Relaxed structures from a DFT study of Mo(C6H6)2 adsorbed on hydroxylated monoclinic HfO2(-111), with 2.3 terminal OH and 2.3 bridging OH per nm²

They can include metastable forms and reference structures, such as a clean host or a free molecule. Learned potentials proposed many of the starting structures, and made any amorphous part.

A slab (C12H24Hf36MoO78), relaxed in r2SCAN+rVV10 with the first 45 atoms held:
151
Lattice="11.8704 0 0 -4.9449 11.0328 0 0 0 32" pbc="T T F"
H 5.751 0.775 5.004
H 0.148 4.439 5
H 6.411 8.122 5.001
O 6.536 0.742 5.556
O 0.933 4.409 5.553
O 7.196 8.091 5.554
H 7.313 2.317 5.789
H 1.708 5.995 5.787
H -3.897 9.674 5.787
O 7.827 3.063 6.194
O 2.221 6.74 6.193
O -3.384 10.418 6.194
O 10.59 0.437 6.717
O 4.985 4.115 6.717
O -0.62 7.793 6.717
O 4.18 0.523 6.891
O -1.425 4.201 6.891
O 4.84 7.878 6.891
O 1.743 1.992 7.309
Hf 9.5 2.307 7.263
O 8.008 5.67 7.308
Hf 3.895 5.984 7.263
O 2.403 9.348 7.307
Hf -1.71 9.662 7.263
Hf 6.26 0.164 7.485
O 8.253 0.694 7.528
Hf 3.756 2.563 7.468
Hf 0.655 3.841 7.484
O 2.648 4.372 7.528
Hf -1.849 6.241 7.467
Hf 6.92 7.519 7.484
O -2.957 8.05 7.527
Hf 4.416 9.918 7.467
Hf 0.508 0.409 7.787
Hf 6.774 4.087 7.787
Hf 1.168 7.764 7.787
O 5.817 2.115 8.188
O 0.213 5.793 8.187
O 6.478 9.47 8.187
O -0.555 2.245 8.378
O 5.71 5.923 8.378
O 0.104 9.6 8.378
O 8.502 3.201 8.729
O 2.897 6.879 8.728
O -2.708 10.556 8.728
O 3.7 2.764 9.434
O -1.907 6.444 9.433
O 4.362 10.128 9.441
O 6.618 0.147 9.793
O 1.008 3.824 9.783
O 7.271 7.508 9.789
O 0.205 0.298 9.941
O 6.471 3.976 9.939
O 0.865 7.655 9.938
Hf 5.495 1.975 10.297
Hf -0.115 5.653 10.294
Hf 6.144 9.339 10.309
Hf -0.267 2.276 10.547
Hf 5.998 5.956 10.542
Hf 0.394 9.633 10.545
O 4.225 0.413 10.615
O -1.381 4.09 10.615
O 4.883 7.769 10.619
O 9.629 1.68 10.685
O 4.02 5.359 10.673
O -1.587 9.037 10.675
Hf 8.512 3.495 10.752
Hf 2.905 7.17 10.751
Hf -2.698 10.85 10.75
Hf 8.37 0.114 11.006
Hf 2.756 3.796 10.981
Hf -2.851 7.474 10.983
O 1.772 1.794 11.353
O 8.035 5.474 11.351
O 2.43 9.147 11.359
O 7.241 1.949 11.506
O 1.627 5.623 11.5
O -3.975 9.306 11.512
O 4.55 3.01 11.842
O -1.055 6.685 11.845
O 5.209 10.351 11.882
O -0.271 2.546 12.575
O 5.991 6.219 12.572
O 0.375 9.886 12.574
O 8.801 3.54 12.919
O 3.189 7.183 12.91
O -2.403 10.883 12.919
O 2.429 3.659 13.081
O -3.181 7.336 13.082
O 3.079 11.007 13.106
Hf 1.472 1.683 13.505
Hf 7.737 5.361 13.509
Hf 2.124 9.029 13.506
O 5.589 1.392 13.721
O -0.011 5.073 13.74
Hf 7.59 1.933 13.803
Hf 4.494 3.209 13.806
Hf 1.982 5.602 13.799
Hf -1.112 6.889 13.808
O 6.26 8.748 13.788
Hf -3.618 9.284 13.796
Hf 5.143 10.566 13.873
O 0.25 0.098 14.008
Hf -1.263 3.469 14.034
O 6.502 3.778 13.994
Hf 5 7.136 14.029
O 0.9 7.447 14.013
Hf -0.596 10.826 14.034
O 9.66 1.585 14.374
O 4.056 5.245 14.412
O -1.544 8.924 14.402
O 3.261 1.664 14.579
O -2.343 5.346 14.578
O 3.905 8.975 14.551
O 0.429 2.727 15.094
O 6.679 6.383 15.104
O 1.08 10.074 15.101
H 0.944 3.484 15.486
H 7.205 7.127 15.498
H 1.594 10.833 15.489
O 7.278 1.371 15.719
O 1.701 5.011 15.734
O -3.861 8.68 15.736
H -3.04 8.63 16.234
H 8.027 1.311 16.321
H 2.504 4.957 16.259
H 6.029 9.588 16.31
H 0.15 0.793 16.639
C 5.472 10.366 16.83
C 11.063 0.575 17.091
H 3.72 9.133 17.223
C 4.209 10.078 17.424
C 10.426 1.539 17.909
H -0.954 2.486 18.106
C 8.531 0.005 18.261
C 9.167 1.253 18.5
H 2.623 10.825 18.707
H 7.6 8.264 18.888
H 8.694 1.984 19.146
Mo 5.663 10.62 19.069
H -3.171 10.456 19.383
C 7.137 8.961 19.578
C -4.112 10.203 19.857
H 5.412 7.699 19.955
C 5.895 8.643 20.178
C 0.212 0.094 20.736
H 0.681 1.049 20.936
C 5.275 9.567 21.057
C 5.896 10.808 21.338
H 4.316 9.329 21.503
H 10.364 0.482 22.006

A slab (C12H24Hf36MoO78), relaxed in r2SCAN+rVV10 with the first 45 atoms held:
151
Lattice="11.8704 0 0 -4.9449 11.0328 0 0 0 32" pbc="T T F"
H 5.751 0.775 5.004
H 0.148 4.439 5
H 6.411 8.122 5.001
O 6.536 0.742 5.556
O 0.933 4.409 5.553
O 7.196 8.091 5.554
H 7.313 2.317 5.789
H 1.708 5.995 5.787
H -3.897 9.674 5.787
O 7.827 3.063 6.194
O 2.221 6.74 6.193
O -3.384 10.418 6.194
O 10.59 0.437 6.717
O 4.985 4.115 6.717
O -0.62 7.793 6.717
O 4.18 0.523 6.891
O -1.425 4.201 6.891
O 4.84 7.878 6.891
O 1.743 1.992 7.309
Hf 9.5 2.307 7.263
O 8.008 5.67 7.308
Hf 3.895 5.984 7.263
O 2.403 9.348 7.307
Hf -1.71 9.662 7.263
Hf 6.26 0.164 7.485
O 8.253 0.694 7.528
Hf 3.756 2.563 7.468
Hf 0.655 3.841 7.484
O 2.648 4.372 7.528
Hf -1.849 6.241 7.467
Hf 6.92 7.519 7.484
O -2.957 8.05 7.527
Hf 4.416 9.918 7.467
Hf 0.508 0.409 7.787
Hf 6.774 4.087 7.787
Hf 1.168 7.764 7.787
O 5.817 2.115 8.188
O 0.213 5.793 8.187
O 6.478 9.47 8.187
O -0.555 2.245 8.378
O 5.71 5.923 8.378
O 0.104 9.6 8.378
O 8.502 3.201 8.729
O 2.897 6.879 8.728
O -2.708 10.556 8.728
O 3.696 2.783 9.442
O -1.889 6.457 9.441
O 4.368 10.144 9.425
O 6.609 0.167 9.775
O 1.029 3.847 9.812
O 7.284 7.495 9.794
O 0.206 0.303 9.937
O 6.466 3.985 9.949
O 0.862 7.644 9.951
Hf 5.484 1.985 10.298
Hf -0.105 5.655 10.299
Hf 6.157 9.329 10.287
Hf -0.265 2.291 10.539
O 4.879 7.772 10.55
Hf 0.393 9.641 10.532
O 4.213 0.406 10.589
O -1.384 4.094 10.561
Hf 5.984 5.965 10.594
O 9.642 1.695 10.703
O 4.009 5.358 10.698
Hf 2.916 7.194 10.737
O -1.576 9.012 10.707
Hf 8.508 3.509 10.756
Hf -2.701 10.831 10.752
Hf 8.364 0.138 10.961
Hf 2.77 3.788 11.033
Hf -2.856 7.456 10.998
O 2.43 9.187 11.306
O 1.763 1.777 11.354
O 8.028 5.476 11.368
O 7.236 1.965 11.498
O -3.986 9.293 11.506
O 1.641 5.64 11.586
O 5.213 10.35 11.832
O 4.523 2.95 11.873
O -1.069 6.574 11.894
O -0.233 2.675 12.568
O 5.987 6.284 12.61
O 0.401 9.941 12.552
O 3.266 7.299 12.832
O 8.839 3.534 12.916
O -2.419 10.841 12.907
O 8.054 0.022 13.052
O 2.375 3.628 13.149
O -3.17 7.351 13.097
Hf 1.498 1.673 13.478
Hf 7.697 5.387 13.511
Hf 2.159 9.083 13.458
Hf 2.087 5.711 13.75
O 5.629 1.36 13.791
Hf 7.61 1.944 13.798
Hf -1.089 6.902 13.839
O 0.898 7.506 13.824
O 6.226 8.756 13.818
Hf -3.65 9.265 13.816
Hf 5.162 10.581 13.789
Hf 4.497 3.163 13.86
O 0.243 0.105 14.013
Hf -1.241 3.504 14.05
O 6.53 3.761 13.978
Hf -0.597 10.796 14.032
O 4.111 5.146 14.109
O 0.139 5.12 14.153
Hf 4.893 7.157 14.183
O 9.697 1.615 14.434
O -1.532 8.906 14.431
O -2.334 5.345 14.549
O 3.247 1.565 14.552
O 3.91 9.133 14.572
O 6.671 6.392 15.124
O 1.089 10.032 15.102
O 0.362 2.573 15.152
O 3.02 6.755 15.424
H 7.184 7.136 15.528
H 1.612 10.781 15.487
H 0.046 1.8 15.635
O 7.358 1.325 15.735
O -3.877 8.721 15.768
H 2.59 7.501 15.858
H 8.174 1.276 16.24
H 5.166 2.22 16.233
H -3.052 8.666 16.257
H 2.696 2.566 16.71
C 4.799 3.143 16.68
H 6.796 3.979 16.835
C 3.421 3.306 17.021
C 5.755 4.111 17.101
C 3.015 4.434 17.773
C 5.335 5.236 17.843
H 1.97 4.557 18.034
C 3.971 5.391 18.191
H 6.065 5.969 18.166
H 3.657 6.247 18.776
H 5.687 0.461 18.949
Mo 4.658 3.338 18.921
H 3.288 0.692 19.628
C 5.377 1.284 19.584
H 7.362 2.155 19.696
C 4.018 1.42 19.962
C 6.327 2.244 20.006
C 3.616 2.511 20.774
C 5.923 3.338 20.814
H 2.575 2.62 21.056
H 6.649 4.078 21.128
C 4.568 3.466 21.205
H 4.258 4.303 21.819

A slab (C12H24Hf36MoO78), relaxed in r2SCAN+rVV10 with the first 45 atoms held:
151
Lattice="11.8704 0 0 -4.9449 11.0328 0 0 0 32" pbc="T T F"
H 5.751 0.775 5.004
H 0.148 4.439 5
H 6.411 8.122 5.001
O 6.536 0.742 5.556
O 0.933 4.409 5.553
O 7.196 8.091 5.554
H 7.313 2.317 5.789
H 1.708 5.995 5.787
H -3.897 9.674 5.787
O 7.827 3.063 6.194
O 2.221 6.74 6.193
O -3.384 10.418 6.194
O 10.59 0.437 6.717
O 4.985 4.115 6.717
O -0.62 7.793 6.717
O 4.18 0.523 6.891
O -1.425 4.201 6.891
O 4.84 7.878 6.891
O 1.743 1.992 7.309
Hf 9.5 2.307 7.263
O 8.008 5.67 7.308
Hf 3.895 5.984 7.263
O 2.403 9.348 7.307
Hf -1.71 9.662 7.263
Hf 6.26 0.164 7.485
O 8.253 0.694 7.528
Hf 3.756 2.563 7.468
Hf 0.655 3.841 7.484
O 2.648 4.372 7.528
Hf -1.849 6.241 7.467
Hf 6.92 7.519 7.484
O -2.957 8.05 7.527
Hf 4.416 9.918 7.467
Hf 0.508 0.409 7.787
Hf 6.774 4.087 7.787
Hf 1.168 7.764 7.787
O 5.817 2.115 8.188
O 0.213 5.793 8.187
O 6.478 9.47 8.187
O -0.555 2.245 8.378
O 5.71 5.923 8.378
O 0.104 9.6 8.378
O 8.502 3.201 8.729
O 2.897 6.879 8.728
O -2.708 10.556 8.728
O 3.699 2.764 9.435
O -1.908 6.442 9.433
O 4.358 10.118 9.435
O 6.612 0.148 9.791
O 1.009 3.823 9.787
O 7.273 7.503 9.787
O 0.205 0.297 9.939
O 6.47 3.975 9.938
O 0.864 7.658 9.94
Hf 5.491 1.976 10.296
Hf -0.114 5.654 10.293
Hf 6.151 9.332 10.295
Hf -0.268 2.274 10.542
Hf 5.996 5.952 10.546
O 4.223 0.413 10.616
O -1.381 4.09 10.617
O 4.886 7.768 10.621
Hf 0.388 9.636 10.569
O 9.623 1.68 10.674
O 4.02 5.359 10.675
Hf 2.904 7.175 10.75
O -1.586 9.034 10.682
Hf 8.51 3.494 10.752
Hf -2.695 10.847 10.756
Hf 8.36 0.119 10.986
Hf 2.757 3.797 10.984
Hf -2.851 7.469 10.983
O 1.772 1.787 11.357
O 8.034 5.468 11.355
O 2.424 9.151 11.358
O 7.233 1.949 11.509
O 1.63 5.633 11.497
O -3.974 9.305 11.509
O 4.557 3.004 11.85
O -1.056 6.682 11.841
O 5.215 10.363 11.845
O -0.281 2.53 12.569
O 5.983 6.202 12.577
O 0.371 9.912 12.607
O 8.802 3.521 12.921
O 3.199 7.198 12.918
O -2.397 10.867 12.939
O 2.42 3.672 13.069
O -3.184 7.326 13.077
O 3.091 11.015 13.083
Hf 1.468 1.676 13.502
Hf 7.734 5.354 13.514
Hf 2.125 9.035 13.506
O -0.01 5.066 13.735
O 6.26 8.742 13.741
O 5.605 1.39 13.804
Hf 7.595 1.923 13.81
Hf 4.496 3.22 13.811
Hf 1.983 5.604 13.797
Hf -1.112 6.883 13.803
Hf -3.613 9.271 13.796
Hf 5.159 10.56 13.806
O 0.249 0.083 14.022
Hf -1.258 3.467 14.027
O 6.515 3.768 14.016
Hf 5.005 7.142 14.034
O 0.901 7.445 13.999
Hf -0.609 10.838 14.117
O 9.68 1.565 14.402
O 4.054 5.246 14.415
O -1.547 8.894 14.404
O 3.257 1.696 14.51
O -2.343 5.338 14.576
O 3.928 9.016 14.569
O 0.415 2.719 15.089
O 6.676 6.381 15.099
O 1.126 10.044 15.1
H 0.939 3.471 15.479
H 7.197 7.138 15.487
H 1.659 10.787 15.482
O 1.701 5.005 15.728
O 7.971 8.627 15.724
O 7.39 1.321 15.75
H 8.233 1.271 16.209
H 2.518 4.923 16.227
H -3.087 8.52 16.227
H -1.115 9.84 16.77
H -3.512 10.632 16.914
C -1.341 10.882 16.984
C 2.248 0.285 17.117
H 5.7 0.429 17.214
C 4.672 0.752 17.276
C 1.975 1.617 17.51
H 0.949 1.945 17.608
C 4.385 2.087 17.658
C 3.037 2.514 17.782
H 5.201 2.767 17.874
H 2.816 3.52 18.119
Mo 3.313 0.66 19.078
H -1.439 8.778 20.016
H -3.699 9.801 20.313
C -1.53 9.805 20.353
H 0.614 10.135 20.464
C -2.81 10.382 20.527
C -0.366 10.573 20.606
C 2.014 0.697 20.951
C 4.457 0.883 21.044
H 1.033 1.142 21.07
C 3.177 1.463 21.215
H 5.346 1.474 21.226
H 3.086 2.493 21.536

A slab (C12H24Hf36MoO78), relaxed in r2SCAN+rVV10 with the first 45 atoms held:
151
Lattice="11.8704 0 0 -4.9449 11.0328 0 0 0 32" pbc="T T F"
H 5.751 0.775 5.004
H 0.148 4.439 5
H 6.411 8.122 5.001
O 6.536 0.742 5.556
O 0.933 4.409 5.553
O 7.196 8.091 5.554
H 7.313 2.317 5.789
H 1.708 5.995 5.787
H -3.897 9.674 5.787
O 7.827 3.063 6.194
O 2.221 6.74 6.193
O -3.384 10.418 6.194
O 10.59 0.437 6.717
O 4.985 4.115 6.717
O -0.62 7.793 6.717
O 4.18 0.523 6.891
O -1.425 4.201 6.891
O 4.84 7.878 6.891
O 1.743 1.992 7.309
Hf 9.5 2.307 7.263
O 8.008 5.67 7.308
Hf 3.895 5.984 7.263
O 2.403 9.348 7.307
Hf -1.71 9.662 7.263
Hf 6.26 0.164 7.485
O 8.253 0.694 7.528
Hf 3.756 2.563 7.468
Hf 0.655 3.841 7.484
O 2.648 4.372 7.528
Hf -1.849 6.241 7.467
Hf 6.92 7.519 7.484
O -2.957 8.05 7.527
Hf 4.416 9.918 7.467
Hf 0.508 0.409 7.787
Hf 6.774 4.087 7.787
Hf 1.168 7.764 7.787
O 5.817 2.115 8.188
O 0.213 5.793 8.187
O 6.478 9.47 8.187
O -0.555 2.245 8.378
O 5.71 5.923 8.378
O 0.104 9.6 8.378
O 8.502 3.201 8.729
O 2.897 6.879 8.728
O -2.708 10.556 8.728
O 3.7 2.765 9.434
O -1.907 6.445 9.433
O 4.361 10.129 9.441
O 6.618 0.147 9.793
O 1.008 3.825 9.783
O 7.271 7.508 9.789
O 0.205 0.298 9.941
O 6.471 3.977 9.939
O 0.866 7.655 9.938
Hf 5.495 1.976 10.297
Hf -0.115 5.654 10.294
Hf 6.144 9.34 10.309
Hf -0.267 2.277 10.546
Hf 5.998 5.956 10.542
Hf 0.394 9.634 10.545
O 4.225 0.414 10.615
O -1.381 4.091 10.614
O 4.883 7.769 10.618
O 9.629 1.681 10.686
O 4.021 5.36 10.674
O -1.586 9.037 10.675
Hf 8.512 3.495 10.752
Hf 2.905 7.171 10.751
Hf -2.698 10.851 10.75
Hf 8.37 0.114 11.006
Hf 2.756 3.797 10.981
Hf -2.85 7.474 10.983
O 1.772 1.795 11.352
O 8.035 5.474 11.351
O 2.431 9.148 11.36
O 7.242 1.95 11.507
O 1.628 5.625 11.5
O -3.974 9.307 11.511
O 4.55 3.01 11.842
O -1.055 6.685 11.846
O 5.208 10.351 11.882
O -0.272 2.549 12.575
O 5.991 6.221 12.573
O 0.377 9.887 12.575
O 8.802 3.54 12.92
O 3.191 7.186 12.912
O -2.4 10.883 12.916
O 2.429 3.661 13.081
O -3.181 7.337 13.082
O 3.08 11.009 13.107
Hf 1.472 1.685 13.503
Hf 7.737 5.362 13.509
Hf 2.125 9.03 13.507
O 5.589 1.394 13.721
O -0.01 5.075 13.743
Hf 7.589 1.935 13.803
Hf 4.494 3.21 13.806
Hf 1.982 5.604 13.801
Hf -1.112 6.89 13.809
O 6.259 8.749 13.787
Hf -3.617 9.285 13.792
Hf 5.144 10.57 13.875
O 0.25 0.1 13.99
Hf -1.262 3.47 14.037
O 6.502 3.78 13.993
Hf 5 7.138 14.031
O 0.9 7.449 14.013
Hf -0.597 10.827 14.032
O 9.659 1.587 14.382
O 4.057 5.246 14.412
O -1.544 8.926 14.402
O 3.261 1.665 14.579
O -2.342 5.347 14.578
O 3.904 8.978 14.56
O 0.43 2.725 15.09
O 6.68 6.385 15.105
O 1.08 10.077 15.102
H 0.945 3.479 15.486
H 7.206 7.13 15.495
H 1.589 10.842 15.484
O 7.275 1.377 15.72
O 1.704 5.012 15.735
O -3.862 8.684 15.733
H -3.043 8.637 16.234
H 5.963 9.6 16.215
H 8.036 1.305 16.307
H 2.508 4.961 16.259
H 0.479 0.539 16.656
C 5.552 10.441 16.773
C 11.364 0.489 17.099
H 3.601 9.533 17.113
C 4.255 10.359 17.361
C 10.921 1.505 17.977
H -0.291 2.331 18.22
C 8.772 0.337 18.261
C 9.633 1.426 18.565
H 7.24 7.858 18.617
H 7.788 0.279 18.71
Mo 5.788 10.512 19.013
H -3.132 9.761 19.246
H 9.306 2.193 19.258
C 6.924 8.573 19.369
H 4.993 7.635 19.694
C -4.099 9.652 19.723
C 5.648 8.451 19.973
C -4.527 10.608 20.679
H 1.061 0.409 20.937
C 5.224 9.406 20.932
C 6.071 10.483 21.287
H 4.242 9.319 21.382
H 10.688 0.181 22.016

A slab (C12H24Hf36MoO78), relaxed in r2SCAN+rVV10 with the first 45 atoms held:
151
Lattice="11.8704 0 0 -4.9449 11.0328 0 0 0 32" pbc="T T F"
H 5.751 0.775 5.004
H 0.148 4.439 5
H 6.411 8.122 5.001
O 6.536 0.742 5.556
O 0.933 4.409 5.553
O 7.196 8.091 5.554
H 7.313 2.317 5.789
H 1.708 5.995 5.787
H -3.897 9.674 5.787
O 7.827 3.063 6.194
O 2.221 6.74 6.193
O -3.384 10.418 6.194
O 10.59 0.437 6.717
O 4.985 4.115 6.717
O -0.62 7.793 6.717
O 4.18 0.523 6.891
O -1.425 4.201 6.891
O 4.84 7.878 6.891
O 1.743 1.992 7.309
Hf 9.5 2.307 7.263
O 8.008 5.67 7.308
Hf 3.895 5.984 7.263
O 2.403 9.348 7.307
Hf -1.71 9.662 7.263
Hf 6.26 0.164 7.485
O 8.253 0.694 7.528
Hf 3.756 2.563 7.468
Hf 0.655 3.841 7.484
O 2.648 4.372 7.528
Hf -1.849 6.241 7.467
Hf 6.92 7.519 7.484
O -2.957 8.05 7.527
Hf 4.416 9.918 7.467
Hf 0.508 0.409 7.787
Hf 6.774 4.087 7.787
Hf 1.168 7.764 7.787
O 5.817 2.115 8.188
O 0.213 5.793 8.187
O 6.478 9.47 8.187
O -0.555 2.245 8.378
O 5.71 5.923 8.378
O 0.104 9.6 8.378
O 8.502 3.201 8.729
O 2.897 6.879 8.728
O -2.708 10.556 8.728
O 3.695 2.756 9.431
O -1.909 6.44 9.435
O 4.363 10.125 9.434
O 6.607 0.143 9.797
O 1.008 3.822 9.783
O 7.277 7.511 9.794
O 0.207 0.295 9.943
O 6.471 3.979 9.935
O 0.861 7.659 9.945
Hf 5.493 1.972 10.29
Hf -0.111 5.652 10.289
Hf 6.149 9.335 10.291
Hf -0.266 2.273 10.546
Hf 5.993 5.957 10.537
O 4.226 0.409 10.624
O -1.378 4.086 10.615
O 4.881 7.771 10.604
Hf 0.379 9.634 10.61
O 9.63 1.675 10.681
Hf 8.514 3.486 10.75
O 4.019 5.365 10.675
Hf 2.898 7.18 10.748
O -1.6 9.028 10.68
Hf -2.686 10.853 10.757
Hf 8.354 0.118 10.982
Hf 2.756 3.802 10.974
Hf -2.847 7.464 10.986
O 1.774 1.789 11.359
O 8.037 5.465 11.351
O 2.427 9.16 11.354
O 7.232 1.952 11.5
O 1.624 5.635 11.496
O -3.981 9.313 11.537
O 4.559 3.011 11.826
O -1.054 6.664 11.849
O 5.206 10.335 11.849
O -0.273 2.537 12.577
O 6 6.247 12.566
O 0.322 9.823 12.647
O 8.811 3.506 12.916
O 3.198 7.191 12.91
O -2.369 10.867 12.941
O 2.425 3.688 13.052
O -3.166 7.346 13.086
O 3.09 11.028 13.075
Hf 1.486 1.676 13.509
Hf 7.745 5.349 13.485
Hf 2.094 9.036 13.498
Hf -3.62 9.32 13.746
O 5.594 1.419 13.817
Hf 7.576 1.923 13.816
Hf 4.508 3.24 13.78
O -0.004 5.05 13.779
Hf 1.994 5.6 13.803
Hf -1.096 6.84 13.811
O 6.276 8.762 13.839
Hf 5.133 10.568 13.804
O 0.227 0.096 13.974
Hf -1.261 3.433 14.042
O 6.52 3.789 13.977
Hf 4.994 7.147 14.024
O 0.902 7.422 14.034
Hf -0.635 10.862 14.259
O 9.672 1.557 14.421
O 4.072 5.268 14.414
O 3.261 1.771 14.517
O -1.592 8.833 14.538
O -2.349 5.318 14.556
O 3.928 9.007 14.555
O 0.429 2.689 15.106
O 6.686 6.352 15.098
O 1.226 10.087 15.055
H 0.95 3.44 15.498
H 7.261 7.049 15.473
H 1.729 10.812 15.498
O 1.753 4.963 15.731
O 7.35 1.395 15.769
O -3.746 8.629 15.785
H 2.575 4.898 16.225
H 8.153 1.39 16.295
H 7.378 8.96 16.294
H 4.927 0.968 16.462
H -0.478 5.597 16.545
Mo -1.962 9.592 16.483
H 2.467 1.514 16.642
H 8.942 5.972 16.851
C 4.243 0.309 17.005
C 2.873 0.676 17.187
C -0.902 5.774 17.529
H 0.859 9.902 17.539
C -2.265 5.986 17.706
C -0.172 10.194 17.673
C -2.933 10.915 17.986
H 0.967 0.15 18.085
H 1.011 5.586 18.473
C -1.032 9.457 18.522
C -0.047 5.758 18.626
C -2.39 9.808 18.688
H -0.68 8.524 18.947
C 9.097 6.184 18.987
H 8.034 6.341 19.127
H -3.041 9.145 19.244
C -0.557 5.954 19.904
C -1.921 6.17 20.084
H 0.104 5.938 20.762
H -2.319 6.321 21.081
